Relaxed structures from a DFT study of the reaction O-H* + (O)2Sn(NMe2)2* → (O)3Sn(NMe2)* + HNMe2 (later ligand exchange; following O-H* + Sn(NMe2)4 → O-Sn(NMe2)3* + HNMe2 and then O-H* + O-Sn(NMe2)3* → (O)2Sn(NMe2)2* + HNMe2; the grafted Sn is bonded to two O of the surface) on hydroxylated rutile SnO2(110), with 4.7 terminal OH and 4.7 bridging OH per nm²

They can include metastable forms and reference structures, such as a clean host or a free molecule. Learned potentials proposed many of the starting structures, and made any amorphous part.

A slab (C4H34N2O108Sn49), relaxed in r2SCAN+rVV10 with the first 90 atoms held:
197
Lattice="11.7086 0 0 4.0184 10.9974 0 0 0 32.5" pbc="T T F"
H 0.828 0.143 6.003
H 3.453 1.976 6.006
H 6.062 3.806 6
H 8.692 5.643 6.003
H 11.317 7.475 6.007
H 13.927 9.304 6.001
O 2.922 1.295 6.444
O 5.537 3.125 6.444
O 8.164 4.962 6.444
O 10.786 6.794 6.445
O 13.402 8.622 6.445
O 4.319 10.459 6.444
H 6.565 1.755 6.693
H 9.187 3.588 6.692
H 11.807 5.422 6.694
H 2.718 7.256 6.695
H 5.341 9.089 6.694
H 7.963 10.921 6.693
O 7.095 1.01 7.107
O 9.716 2.843 7.107
O 12.337 4.676 7.109
O 3.249 6.51 7.108
O 5.871 8.343 7.108
O 8.492 10.176 7.108
O 9.669 0.12 8.24
O 12.29 1.953 8.241
O 3.202 3.786 8.242
O 5.824 5.618 8.24
O 8.445 7.452 8.241
O 11.066 9.284 8.242
Sn 2.659 1.777 8.392
Sn 5.279 3.61 8.392
Sn 7.901 5.443 8.391
Sn 10.522 7.275 8.392
Sn 13.143 9.109 8.392
Sn 4.056 10.942 8.392
Sn 8.5 1.793 8.464
Sn 11.122 3.626 8.466
Sn 2.034 5.459 8.466
Sn 4.655 7.292 8.465
Sn 7.277 9.125 8.466
Sn 9.898 10.958 8.466
O 4.719 1.633 8.638
O 7.339 3.466 8.635
O 9.961 5.299 8.638
O 12.582 7.132 8.638
O 3.494 8.965 8.635
O 6.116 10.798 8.637
O 7.262 0.776 9.745
O 9.883 2.609 9.745
O 12.504 4.442 9.746
O 3.417 6.274 9.746
O 6.038 8.107 9.745
O 8.659 9.94 9.746
O 11.658 0.071 10.449
O 5.192 3.738 10.449
O 7.813 5.57 10.449
O 2.571 1.904 10.45
O 10.434 7.403 10.45
O 13.056 9.236 10.45
Sn 1.314 0.911 11.747
O 5.114 1.058 11.712
Sn 3.936 2.744 11.747
O 7.735 2.891 11.712
Sn 6.556 4.577 11.747
O 10.356 4.724 11.713
Sn 9.178 6.41 11.747
O 12.977 6.557 11.713
Sn 11.799 8.243 11.747
O 3.89 8.39 11.713
Sn 14.42 10.076 11.748
O 6.511 10.223 11.714
Sn 7.173 0.904 11.802
Sn 9.794 2.737 11.802
Sn 12.415 4.57 11.802
Sn 3.328 6.403 11.802
Sn 5.949 8.236 11.802
Sn 8.57 10.069 11.802
O 9.226 0.759 11.857
O 11.847 2.592 11.857
O 2.76 4.425 11.858
O 5.381 6.258 11.858
O 8.002 8.091 11.858
O 10.623 9.924 11.857
O 2.657 1.782 13.054
O 5.278 3.615 13.054
O 7.899 5.448 13.054
O 10.52 7.28 13.054
O 13.141 9.114 13.054
O 4.054 10.947 13.054
O 7.131 0.96 13.847
O 9.743 2.807 13.845
O 12.367 4.644 13.848
O 3.281 6.479 13.85
O 5.907 8.297 13.852
O 8.528 10.125 13.851
O 12.261 1.997 15.036
O 3.177 3.84 15.038
Sn 11.706 0.021 15.101
O 9.65 0.163 15.066
Sn 8.465 1.844 15.148
Sn 2.612 1.853 15.093
Sn 5.224 3.676 15.115
Sn 7.847 5.511 15.099
O 5.792 5.657 15.067
Sn 10.472 7.345 15.095
O 8.416 7.491 15.06
Sn 13.099 9.181 15.09
O 11.042 9.326 15.064
Sn 5.842 0.008 15.161
O 4.671 1.693 15.161
O 7.283 3.527 15.19
Sn 11.09 3.677 15.151
O 9.907 5.359 15.186
Sn 13.712 5.515 15.158
O 12.532 7.197 15.178
Sn 4.626 7.345 15.156
O 3.451 9.034 15.195
Sn 7.244 9.175 15.162
O 6.067 10.857 15.176
O 7.205 0.862 16.446
O 9.823 2.691 16.447
O 12.449 4.526 16.451
O 3.351 6.394 16.464
O 5.975 8.197 16.47
O 8.584 10.031 16.468
O 2.541 1.959 17.116
O 10.402 7.442 17.146
O 13.051 9.272 17.142
O 11.662 0.133 17.167
O 5.121 3.755 17.181
O 7.76 5.615 17.156
O 5.068 1.1 18.306
O 7.688 2.94 18.292
O 10.311 4.779 18.296
O 12.925 6.619 18.279
Sn 6.507 4.593 18.427
Sn 9.153 6.435 18.418
Sn 11.772 8.287 18.412
O 3.887 8.476 18.425
Sn 14.394 10.144 18.397
O 6.461 10.248 18.415
Sn 1.323 0.992 18.454
Sn 7.122 0.962 18.502
Sn 3.86 2.754 18.509
Sn 9.746 2.801 18.505
Sn 12.381 4.631 18.509
Sn 3.282 6.481 18.524
Sn 5.957 8.244 18.534
Sn 8.526 10.144 18.54
O 9.194 0.793 18.629
O 11.8 2.644 18.634
O 5.347 6.267 18.624
O 8.014 8.106 18.621
O 10.628 9.95 18.578
O 2.74 4.495 18.655
O 2.631 1.777 19.754
O 5.318 3.565 19.825
O 7.922 5.398 19.788
O 10.546 7.253 19.796
O 13.179 9.08 19.784
O 4.01 10.975 19.805
H 5.845 2.819 20.225
H 8.443 4.663 20.209
H 11.08 6.511 20.2
H 13.691 8.298 20.163
O 6.884 1.368 20.476
O 9.502 3.205 20.484
O 12.108 5.1 20.474
O 2.933 6.943 20.479
O 8.582 10.323 20.549
O 5.891 8.388 20.569
H 6.274 0.694 20.82
H 2.343 6.269 20.847
H 8.886 2.554 20.853
H 11.518 4.441 20.868
H 8.71 9.43 20.891
H 2.702 0.513 21.22
Sn 4.72 9.75 21.208
H 0.824 1.895 21.591
N 2.079 0.252 22.007
H 13.15 10.129 22.14
H 10.241 0.504 22.17
C 1.374 1.483 22.435
N 15.15 9.67 22.749
C 13.998 10.57 22.676
H 2.105 2.223 22.766
H 13.951 7.908 22.83
H 7.372 9.754 22.755
C 6.897 10.668 23.104
H 0.694 1.241 23.251
H 3.939 7.685 23.264
C 3.099 8.377 23.328
H 3.65 0.377 23.416
H 13.679 10.815 23.696
H 6.237 10.451 23.944
H 14.555 8.521 24.385

A slab (C4H34N2O108Sn49), relaxed in r2SCAN+rVV10 with the first 90 atoms held:
197
Lattice="11.7086 0 0 4.0184 10.9974 0 0 0 32.5" pbc="T T F"
H 0.828 0.143 6.003
H 3.453 1.976 6.006
H 6.062 3.806 6
H 8.692 5.643 6.003
H 11.317 7.475 6.007
H 13.927 9.304 6.001
O 2.922 1.295 6.444
O 5.537 3.125 6.444
O 8.164 4.962 6.444
O 10.786 6.794 6.445
O 13.402 8.622 6.445
O 4.319 10.459 6.444
H 6.565 1.755 6.693
H 9.187 3.588 6.692
H 11.807 5.422 6.694
H 2.718 7.256 6.695
H 5.341 9.089 6.694
H 7.963 10.921 6.693
O 7.095 1.01 7.107
O 9.716 2.843 7.107
O 12.337 4.676 7.109
O 3.249 6.51 7.108
O 5.871 8.343 7.108
O 8.492 10.176 7.108
O 9.669 0.12 8.24
O 12.29 1.953 8.241
O 3.202 3.786 8.242
O 5.824 5.618 8.24
O 8.445 7.452 8.241
O 11.066 9.284 8.242
Sn 2.659 1.777 8.392
Sn 5.279 3.61 8.392
Sn 7.901 5.443 8.391
Sn 10.522 7.275 8.392
Sn 13.143 9.109 8.392
Sn 4.056 10.942 8.392
Sn 8.5 1.793 8.464
Sn 11.122 3.626 8.466
Sn 2.034 5.459 8.466
Sn 4.655 7.292 8.465
Sn 7.277 9.125 8.466
Sn 9.898 10.958 8.466
O 4.719 1.633 8.638
O 7.339 3.466 8.635
O 9.961 5.299 8.638
O 12.582 7.132 8.638
O 3.494 8.965 8.635
O 6.116 10.798 8.637
O 7.262 0.776 9.745
O 9.883 2.609 9.745
O 12.504 4.442 9.746
O 3.417 6.274 9.746
O 6.038 8.107 9.745
O 8.659 9.94 9.746
O 11.658 0.071 10.449
O 5.192 3.738 10.449
O 7.813 5.57 10.449
O 2.571 1.904 10.45
O 10.434 7.403 10.45
O 13.056 9.236 10.45
Sn 1.314 0.911 11.747
O 5.114 1.058 11.712
Sn 3.936 2.744 11.747
O 7.735 2.891 11.712
Sn 6.556 4.577 11.747
O 10.356 4.724 11.713
Sn 9.178 6.41 11.747
O 12.977 6.557 11.713
Sn 11.799 8.243 11.747
O 3.89 8.39 11.713
Sn 14.42 10.076 11.748
O 6.511 10.223 11.714
Sn 7.173 0.904 11.802
Sn 9.794 2.737 11.802
Sn 12.415 4.57 11.802
Sn 3.328 6.403 11.802
Sn 5.949 8.236 11.802
Sn 8.57 10.069 11.802
O 9.226 0.759 11.857
O 11.847 2.592 11.857
O 2.76 4.425 11.858
O 5.381 6.258 11.858
O 8.002 8.091 11.858
O 10.623 9.924 11.857
O 2.657 1.782 13.054
O 5.278 3.615 13.054
O 7.899 5.448 13.054
O 10.52 7.28 13.054
O 13.141 9.114 13.054
O 4.054 10.947 13.054
O 7.123 0.976 13.845
O 9.747 2.808 13.844
O 12.381 4.63 13.848
O 8.514 10.138 13.846
O 3.29 6.462 13.856
O 5.903 8.294 13.852
O 9.642 0.166 15.039
O 11.033 9.33 15.035
Sn 5.843 0.01 15.147
Sn 11.691 0.01 15.1
Sn 2.608 1.849 15.094
O 12.261 1.99 15.067
Sn 5.233 3.681 15.1
Sn 11.091 3.681 15.144
O 3.179 3.83 15.067
Sn 7.856 5.517 15.1
O 5.801 5.661 15.062
Sn 10.479 7.352 15.112
O 8.422 7.498 15.067
Sn 13.093 9.177 15.089
O 4.665 1.696 15.181
Sn 8.468 1.844 15.151
O 7.292 3.531 15.184
O 9.913 5.367 15.188
Sn 13.716 5.516 15.171
O 12.532 7.188 15.159
Sn 4.622 7.34 15.169
O 3.449 9.025 15.174
Sn 7.236 9.173 15.152
O 6.058 10.859 15.192
O 7.196 0.862 16.446
O 9.829 2.697 16.442
O 12.447 4.521 16.448
O 8.58 10.038 16.447
O 3.355 6.389 16.489
O 5.973 8.201 16.471
O 13.028 9.261 17.109
O 11.599 0.083 17.166
O 2.533 1.935 17.152
O 5.158 3.786 17.154
O 7.786 5.631 17.156
O 10.44 7.47 17.176
O 5.058 1.121 18.299
O 7.683 2.95 18.289
O 10.32 4.775 18.285
O 12.944 6.599 18.314
Sn 1.257 0.951 18.4
Sn 3.902 2.785 18.427
Sn 6.536 4.615 18.431
Sn 9.179 6.456 18.421
Sn 14.329 10.099 18.445
O 6.439 10.264 18.362
Sn 7.13 0.96 18.504
Sn 9.748 2.806 18.497
Sn 12.379 4.634 18.502
Sn 5.948 8.249 18.537
Sn 11.815 8.309 18.5
O 3.894 8.455 18.49
Sn 8.525 10.138 18.496
O 9.194 0.827 18.606
O 11.826 2.628 18.636
O 2.732 4.428 18.61
O 5.375 6.273 18.621
Sn 3.285 6.467 18.574
O 8.012 8.125 18.625
O 10.575 9.966 18.616
O 13.13 9.159 19.746
O 11.699 0.002 19.805
O 2.669 1.716 19.799
O 5.307 3.568 19.798
O 7.947 5.414 19.789
O 10.548 7.231 19.822
H 3.207 0.975 20.189
H 5.835 2.826 20.204
H 8.473 4.678 20.206
H 11.074 6.49 20.228
O 6.892 1.402 20.474
O 9.505 3.225 20.474
O 12.123 5.035 20.479
O 8.307 10.56 20.479
O 3.112 6.553 20.56
O 5.961 8.484 20.581
H 8.882 2.581 20.842
H 2.393 5.951 20.803
H 6.319 0.725 20.864
H 11.546 4.358 20.861
H 7.9 9.781 20.884
H 14.237 8.489 21.228
Sn 4.788 9.853 21.224
H 13.516 10.714 21.669
N 14.683 8.991 22.022
H 11.633 1.528 22.171
H 1.61 2.055 22.172
C 13.756 10.045 22.494
C 0.878 1.427 22.694
H 3.937 7.242 22.667
N 1.29 0.025 22.77
H 3.389 0.436 22.842
H 12.83 9.579 22.836
C 3.312 8.025 23.091
H 14.224 10.589 23.314
H 6.927 9.81 23.368
C 6.63 10.861 23.364
H 14.102 7.579 23.476
H 0.751 1.814 23.712
H 3.823 8.552 23.898
H 2.577 0.206 24.405

A slab (C4H34N2O108Sn49), relaxed in r2SCAN+rVV10 with the first 90 atoms held:
197
Lattice="11.7086 0 0 4.0184 10.9974 0 0 0 32.5" pbc="T T F"
H 0.828 0.143 6.003
H 3.453 1.976 6.006
H 6.062 3.806 6
H 8.692 5.643 6.003
H 11.317 7.475 6.007
H 13.927 9.304 6.001
O 2.922 1.295 6.444
O 5.537 3.125 6.444
O 8.164 4.962 6.444
O 10.786 6.794 6.445
O 13.402 8.622 6.445
O 4.319 10.459 6.444
H 6.565 1.755 6.693
H 9.187 3.588 6.692
H 11.807 5.422 6.694
H 2.718 7.256 6.695
H 5.341 9.089 6.694
H 7.963 10.921 6.693
O 7.095 1.01 7.107
O 9.716 2.843 7.107
O 12.337 4.676 7.109
O 3.249 6.51 7.108
O 5.871 8.343 7.108
O 8.492 10.176 7.108
O 9.669 0.12 8.24
O 12.29 1.953 8.241
O 3.202 3.786 8.242
O 5.824 5.618 8.24
O 8.445 7.452 8.241
O 11.066 9.284 8.242
Sn 2.659 1.777 8.392
Sn 5.279 3.61 8.392
Sn 7.901 5.443 8.391
Sn 10.522 7.275 8.392
Sn 13.143 9.109 8.392
Sn 4.056 10.942 8.392
Sn 8.5 1.793 8.464
Sn 11.122 3.626 8.466
Sn 2.034 5.459 8.466
Sn 4.655 7.292 8.465
Sn 7.277 9.125 8.466
Sn 9.898 10.958 8.466
O 4.719 1.633 8.638
O 7.339 3.466 8.635
O 9.961 5.299 8.638
O 12.582 7.132 8.638
O 3.494 8.965 8.635
O 6.116 10.798 8.637
O 7.262 0.776 9.745
O 9.883 2.609 9.745
O 12.504 4.442 9.746
O 3.417 6.274 9.746
O 6.038 8.107 9.745
O 8.659 9.94 9.746
O 11.658 0.071 10.449
O 5.192 3.738 10.449
O 7.813 5.57 10.449
O 2.571 1.904 10.45
O 10.434 7.403 10.45
O 13.056 9.236 10.45
Sn 1.314 0.911 11.747
O 5.114 1.058 11.712
Sn 3.936 2.744 11.747
O 7.735 2.891 11.712
Sn 6.556 4.577 11.747
O 10.356 4.724 11.713
Sn 9.178 6.41 11.747
O 12.977 6.557 11.713
Sn 11.799 8.243 11.747
O 3.89 8.39 11.713
Sn 14.42 10.076 11.748
O 6.511 10.223 11.714
Sn 7.173 0.904 11.802
Sn 9.794 2.737 11.802
Sn 12.415 4.57 11.802
Sn 3.328 6.403 11.802
Sn 5.949 8.236 11.802
Sn 8.57 10.069 11.802
O 9.226 0.759 11.857
O 11.847 2.592 11.857
O 2.76 4.425 11.858
O 5.381 6.258 11.858
O 8.002 8.091 11.858
O 10.623 9.924 11.857
O 2.657 1.782 13.054
O 5.278 3.615 13.054
O 7.899 5.448 13.054
O 10.52 7.28 13.054
O 13.141 9.114 13.054
O 4.054 10.947 13.054
O 7.131 0.96 13.847
O 9.746 2.806 13.848
O 12.364 4.64 13.849
O 3.28 6.478 13.847
O 5.909 8.301 13.851
O 8.526 10.126 13.853
O 12.263 1.997 15.042
O 3.176 3.837 15.036
Sn 11.704 0.02 15.097
O 9.649 0.165 15.065
Sn 2.614 1.85 15.087
Sn 5.225 3.68 15.111
Sn 7.85 5.512 15.101
O 5.796 5.661 15.065
Sn 4.628 7.348 15.15
Sn 10.472 7.343 15.1
O 8.417 7.492 15.059
Sn 13.095 9.183 15.092
O 11.038 9.324 15.065
Sn 5.84 0.007 15.159
O 4.673 1.694 15.162
Sn 8.465 1.846 15.153
O 7.283 3.528 15.186
Sn 11.089 3.676 15.161
O 9.907 5.359 15.187
Sn 13.708 5.512 15.155
O 12.532 7.198 15.18
O 3.448 9.033 15.19
Sn 7.244 9.174 15.165
O 6.067 10.856 15.176
O 7.202 0.853 16.443
O 3.363 6.379 16.445
O 9.819 2.697 16.456
O 12.442 4.536 16.46
O 5.977 8.199 16.473
O 8.579 10.033 16.477
O 2.552 1.951 17.109
O 13.04 9.283 17.146
O 11.661 0.131 17.16
O 5.126 3.767 17.175
O 7.768 5.618 17.161
O 10.397 7.439 17.156
O 5.065 1.096 18.318
O 7.675 2.931 18.257
O 10.316 4.783 18.336
O 12.95 6.64 18.265
Sn 1.312 1.011 18.429
Sn 6.517 4.593 18.426
Sn 9.151 6.435 18.44
Sn 11.773 8.283 18.416
O 3.88 8.473 18.366
Sn 14.399 10.141 18.398
Sn 7.124 0.957 18.495
Sn 3.87 2.762 18.49
Sn 9.738 2.803 18.522
Sn 12.377 4.638 18.53
Sn 3.284 6.472 18.49
Sn 5.938 8.256 18.543
O 6.452 10.257 18.457
O 9.194 0.784 18.617
O 11.794 2.651 18.621
O 2.743 4.487 18.618
O 5.353 6.271 18.647
O 7.995 8.103 18.641
O 10.626 9.946 18.595
Sn 8.523 10.138 18.55
O 2.623 1.804 19.737
O 11.704 0.007 19.791
O 5.316 3.568 19.822
O 7.922 5.382 19.796
O 10.556 7.248 19.805
O 13.192 9.08 19.793
H 5.843 2.822 20.22
H 8.441 4.632 20.212
H 11.09 6.497 20.21
H 13.705 8.326 20.189
O 6.892 1.375 20.47
O 9.378 3.155 20.477
O 12.129 5.126 20.473
O 2.95 6.824 20.473
O 5.76 8.38 20.591
O 8.562 10.283 20.563
H 6.299 0.696 20.83
H 8.716 2.51 20.772
H 12.972 5.497 20.78
H 3.813 6.918 20.899
H 8.771 9.397 20.884
H 2.58 0.93 21.141
Sn 4.852 9.938 21.24
H 12.218 1.984 21.538
N 2.04 0.578 21.978
H 10.142 0.411 22.2
H 13.235 9.909 22.281
C 1.155 1.707 22.371
H 1.777 2.568 22.619
H 7.643 10.418 22.718
N 3.593 9.722 22.785
C 14.048 10.473 22.753
H 14.369 7.805 22.915
C 2.943 0.187 23.077
H 0.557 1.414 23.233
H 4.382 7.847 23.338
H 3.522 1.057 23.393
C 3.445 8.407 23.392
H 13.748 10.719 23.779
H 6.37 10.821 23.919
H 3.186 8.525 24.451

A slab (C4H34N2O108Sn49), relaxed in r2SCAN+rVV10 with the first 90 atoms held:
197
Lattice="11.7086 0 0 4.0184 10.9974 0 0 0 30" pbc="T T F"
H 0.828 0.143 6.003
H 3.453 1.976 6.006
H 6.062 3.806 6
H 8.692 5.643 6.003
H 11.317 7.475 6.007
H 13.927 9.304 6.001
O 2.922 1.295 6.444
O 5.537 3.125 6.444
O 8.164 4.962 6.444
O 10.786 6.794 6.445
O 13.402 8.622 6.445
O 4.319 10.459 6.444
H 6.565 1.755 6.693
H 9.187 3.588 6.692
H 11.807 5.422 6.694
H 2.718 7.256 6.695
H 5.341 9.089 6.694
H 7.963 10.921 6.693
O 7.095 1.01 7.107
O 9.716 2.843 7.107
O 12.337 4.676 7.109
O 3.249 6.51 7.108
O 5.871 8.343 7.108
O 8.492 10.176 7.108
O 9.669 0.12 8.24
O 12.29 1.953 8.241
O 3.202 3.786 8.242
O 5.824 5.618 8.24
O 8.445 7.452 8.241
O 11.066 9.284 8.242
Sn 2.659 1.777 8.392
Sn 5.279 3.61 8.392
Sn 7.901 5.443 8.391
Sn 10.522 7.275 8.392
Sn 13.143 9.109 8.392
Sn 4.056 10.942 8.392
Sn 8.5 1.793 8.464
Sn 11.122 3.626 8.466
Sn 2.034 5.459 8.466
Sn 4.655 7.292 8.465
Sn 7.277 9.125 8.466
Sn 9.898 10.958 8.466
O 4.719 1.633 8.638
O 7.339 3.466 8.635
O 9.961 5.299 8.638
O 12.582 7.132 8.638
O 3.494 8.965 8.635
O 6.116 10.798 8.637
O 7.262 0.776 9.745
O 9.883 2.609 9.745
O 12.504 4.442 9.746
O 3.417 6.274 9.746
O 6.038 8.107 9.745
O 8.659 9.94 9.746
O 11.658 0.071 10.449
O 2.571 1.904 10.45
O 5.192 3.738 10.449
O 7.813 5.57 10.449
O 10.434 7.403 10.45
O 13.056 9.236 10.45
Sn 1.314 0.911 11.747
O 5.114 1.058 11.712
Sn 3.936 2.744 11.747
O 7.735 2.891 11.712
Sn 6.556 4.577 11.747
O 10.356 4.724 11.713
Sn 9.178 6.41 11.747
O 12.977 6.557 11.713
Sn 11.799 8.243 11.747
O 3.89 8.39 11.713
Sn 14.42 10.076 11.748
O 6.511 10.223 11.714
Sn 7.173 0.904 11.802
Sn 9.794 2.737 11.802
Sn 12.415 4.57 11.802
Sn 3.328 6.403 11.802
Sn 5.949 8.236 11.802
Sn 8.57 10.069 11.802
O 9.226 0.759 11.857
O 11.847 2.592 11.857
O 2.76 4.425 11.858
O 5.381 6.258 11.858
O 8.002 8.091 11.858
O 10.623 9.924 11.857
O 2.657 1.782 13.054
O 5.278 3.615 13.054
O 7.899 5.448 13.054
O 10.52 7.28 13.054
O 13.141 9.114 13.054
O 4.054 10.947 13.054
O 7.13 0.96 13.846
O 9.743 2.807 13.845
O 12.367 4.644 13.848
O 3.281 6.479 13.851
O 5.907 8.297 13.852
O 8.528 10.125 13.851
O 12.261 1.997 15.036
O 3.177 3.839 15.038
Sn 11.706 0.021 15.101
O 9.651 0.164 15.065
Sn 8.465 1.843 15.147
Sn 2.612 1.852 15.094
Sn 5.224 3.676 15.115
Sn 7.848 5.511 15.098
O 5.792 5.657 15.067
Sn 10.473 7.345 15.095
O 8.417 7.491 15.059
Sn 13.099 9.181 15.09
O 11.042 9.326 15.064
Sn 5.842 0.008 15.161
O 4.671 1.692 15.161
O 7.283 3.527 15.188
Sn 11.09 3.677 15.15
O 9.907 5.359 15.185
Sn 13.713 5.515 15.158
O 12.532 7.197 15.177
Sn 4.626 7.345 15.156
O 3.452 9.034 15.194
Sn 7.244 9.174 15.161
O 6.067 10.857 15.175
O 7.205 0.861 16.445
O 9.824 2.691 16.446
O 12.45 4.525 16.451
O 3.351 6.393 16.465
O 5.975 8.198 16.47
O 8.584 10.031 16.468
O 2.54 1.958 17.118
O 10.403 7.441 17.146
O 13.053 9.272 17.143
O 11.662 0.133 17.169
O 5.12 3.756 17.181
O 7.76 5.615 17.155
O 5.068 1.1 18.306
O 7.687 2.939 18.286
O 10.312 4.78 18.293
O 12.925 6.619 18.279
Sn 6.507 4.593 18.426
Sn 9.153 6.434 18.418
Sn 11.773 8.287 18.41
O 3.887 8.475 18.425
Sn 14.395 10.144 18.399
O 6.462 10.248 18.419
Sn 1.322 0.992 18.456
Sn 7.122 0.962 18.5
Sn 3.861 2.754 18.51
Sn 9.745 2.801 18.501
Sn 12.381 4.631 18.509
Sn 3.283 6.481 18.525
Sn 5.957 8.243 18.534
Sn 8.527 10.143 18.538
O 9.195 0.794 18.628
O 11.798 2.644 18.636
O 5.347 6.267 18.623
O 8.014 8.105 18.616
O 10.63 9.95 18.575
O 2.74 4.494 18.656
O 2.631 1.776 19.758
O 5.319 3.565 19.825
O 7.923 5.397 19.786
O 10.546 7.254 19.796
O 13.179 9.081 19.784
O 4.01 10.974 19.808
H 5.846 2.819 20.224
H 8.446 4.657 20.204
H 11.08 6.512 20.201
H 13.691 8.299 20.163
O 6.888 1.37 20.474
O 9.485 3.215 20.477
O 12.106 5.101 20.474
O 2.932 6.942 20.48
O 8.595 10.319 20.547
O 5.892 8.384 20.568
H 6.277 0.697 20.819
H 8.866 2.565 20.843
H 2.339 6.268 20.846
H 11.518 4.442 20.869
H 8.761 9.431 20.885
H 2.696 0.525 21.208
Sn 4.726 9.749 21.209
H 0.792 1.872 21.641
N 2.089 0.247 22.004
H 10.244 0.496 22.19
H 13.16 10.116 22.158
C 1.387 1.469 22.459
H 7.4 9.746 22.709
C 14.008 10.558 22.693
H 2.122 2.22 22.754
H 13.98 7.892 22.841
N 15.165 9.664 22.757
C 6.929 10.654 23.079
H 0.75 1.217 23.307
H 3.971 7.684 23.272
C 3.125 8.369 23.337
H 3.685 0.361 23.385
H 13.692 10.796 23.715
H 6.285 10.424 23.929
H 14.581 8.512 24.395
